Relaxed surfaces of Cd3BeSe4 (P-43m)

Miller indices refer to the conventional cell with roughly a = 5.9 Å. A slab's termination, or an adsorbate's site, needn't be the most stable one. Unless it was free, the lattice is the bulk crystal's, which may come from another functional.

A (110) slab (5 Be, 15 Cd and 20 Se atoms), relaxed in r2SCAN+rVV10 with the first 16 atoms held:
40
Lattice="5.8569 0 0 0 8.2829 0 0 0 33.2325" pbc="T T F"
Se 1.312 0 13.186
Cd 2.928 2.071 13.402
Cd 2.928 6.212 13.402
Se 1.312 4.141 13.618
Cd 0 0 15.473
Se 4.545 2.287 15.473
Be 0 4.141 15.473
Se 4.545 5.996 15.473
Se 1.312 4.141 17.328
Cd 2.928 2.071 17.544
Cd 2.928 6.212 17.544
Se 1.312 0 17.76
Be 0 0 19.614
Se 4.545 1.855 19.614
Cd 0 4.141 19.614
Se 4.545 6.428 19.614
Se 4.473 2.328 6.996
Se 4.473 5.955 6.996
Cd 5.439 0 7.639
Be 5.463 4.141 7.71
Cd 2.952 2.072 9.13
Se 1.301 4.141 9.086
Cd 2.952 6.211 9.13
Se 1.352 0 9.538
Se 4.516 1.852 11.297
Se 4.516 6.431 11.297
Be 5.847 0 11.358
Cd 5.828 4.141 11.373
Se 1.25 0 21.506
Cd 2.902 2.045 21.65
Cd 2.902 6.238 21.65
Se 1.303 4.141 21.917
Se 4.538 2.266 23.726
Se 4.538 6.017 23.726
Be 5.821 4.141 23.792
Cd 0.048 0 23.915
Cd 2.524 2.16 25.329
Cd 2.524 6.123 25.329
Se 0.958 4.141 25.764
Se 1.416 0 26.149
